Relaxed structures: In0.5Ga0.5As/In0.5625Al0.4375P on In0.375Ga0.625As(001)

Each layer is strained to the substrate's lattice, and an alloy is one quasirandom cell.

Bulk In0.5625Al0.4375P, strained in its (001) plane (7 Al, 9 In and 16 P atoms), relaxed in r2SCAN+rVV10:
32
Lattice="8.2222 0 0 0 8.2222 0 0 0 11.1184" pbc="T T T"
Al 4.146 4.143 0.742
In 8.187 4.144 0.751
In 4.147 8.185 0.753
In 8.184 8.181 0.758
P 2.156 4.227 2.061
P 6.065 4.112 2.177
P 2.056 8.114 2.206
P 6.164 0 2.32
In 2.072 2.109 3.502
Al 6.149 2.105 3.511
Al 2.073 6.118 3.491
Al 6.149 6.118 3.501
P 8.221 6.05 4.747
P 4.111 6.064 4.776
P 4.223 2.155 4.891
P 8.111 2.164 4.861
Al 4.142 4.145 6.197
Al 8.19 4.143 6.189
In 4.146 8.186 6.2
In 8.183 8.185 6.196
P 2.056 4.114 7.413
P 6.166 4.229 7.528
P 2.062 0.004 7.615
P 6.154 8.118 7.732
In 2.077 2.116 9.006
In 6.148 2.114 9.009
In 2.077 6.112 9.004
Al 6.152 6.119 9.006
P 8.114 6.153 10.336
P 4.226 6.052 10.424
P 0.003 2.06 10.453
P 4.113 2.163 10.54

A superlattice of the two layers (11 Al, 24 As, 12 Ga, 25 In and 24 P atoms), relaxed in r2SCAN:
96
Lattice="8.2222 0 0 0 8.2222 0 0 0 34.4443" pbc="T T T"
Ga 8.184 4.147 0.642
Ga 4.142 4.141 0.664
Ga 4.148 8.187 0.685
In 8.186 8.191 0.672
As 2.049 4.114 1.972
As 2.161 0.004 2.09
As 6.165 4.207 2.088
As 6.06 8.121 2.207
In 2.099 2.101 3.629
In 6.133 2.092 3.64
In 2.088 6.129 3.625
Ga 6.125 6.123 3.62
As 8.111 6.163 5.042
As 0.008 2.049 5.168
As 4.216 6.062 5.163
As 4.113 2.166 5.288
In 8.19 4.147 6.694
Ga 4.154 4.154 6.707
In 4.148 8.188 6.705
In 8.179 8.176 6.701
As 2.161 4.218 8.13
As 6.069 4.116 8.244
As 2.052 8.112 8.245
As 6.164 0.006 8.36
In 2.087 2.089 9.662
Ga 6.13 2.096 9.683
Ga 2.095 6.128 9.657
Ga 6.139 6.137 9.668
As 0.005 6.065 10.993
As 8.119 2.162 11.099
As 4.117 6.16 11.095
As 4.211 2.054 11.202
Ga 4.141 4.141 12.528
Ga 8.185 4.149 12.518
Ga 4.152 8.184 12.529
In 8.191 8.19 12.53
As 2.053 4.114 13.842
As 2.169 0.004 13.941
As 6.161 4.21 13.958
As 6.06 8.117 14.057
In 2.106 2.09 15.493
In 6.126 2.082 15.501
In 2.098 6.138 15.489
Ga 6.122 6.133 15.49
As 8.117 6.182 16.897
As 0.007 2.03 17.02
As 4.217 6.053 17.035
As 4.113 2.158 17.159
In 8.187 4.146 18.514
Al 4.146 4.144 18.576
In 4.145 8.181 18.578
In 8.183 8.176 18.583
P 2.142 4.232 19.87
P 6.081 4.114 19.985
P 2.053 8.112 20.034
P 6.164 8.221 20.147
In 2.068 2.113 21.322
Al 6.153 2.107 21.332
Al 2.068 6.116 21.315
Al 6.153 6.117 21.324
P 8.22 6.049 22.575
P 4.111 6.06 22.596
P 4.223 2.157 22.71
P 8.11 2.165 22.687
Al 4.142 4.144 24.02
Al 8.19 4.143 24.015
In 4.145 8.185 24.025
In 8.182 8.184 24.024
P 2.055 4.114 25.237
P 2.061 0.005 25.447
P 6.166 4.229 25.353
P 6.154 8.118 25.564
In 2.074 2.121 26.838
In 6.151 2.119 26.841
In 2.073 6.109 26.835
Al 6.153 6.115 26.836
P 4.225 6.047 28.25
P 8.112 6.138 28.176
P 0.002 2.074 28.295
P 4.112 2.168 28.369
Al 4.142 4.144 29.696
In 8.183 4.145 29.743
In 4.145 8.184 29.688
In 8.183 8.181 29.697
P 2.174 4.228 31.042
P 2.056 8.112 31.139
P 6.037 4.115 31.157
P 6.162 0.001 31.253
In 2.095 2.088 32.458
Al 6.13 2.087 32.466
Al 2.091 6.138 32.45
Al 6.132 6.141 32.458
P 8.22 6.063 33.665
P 8.112 2.162 33.773
P 4.115 6.17 33.78
P 4.225 2.049 33.888
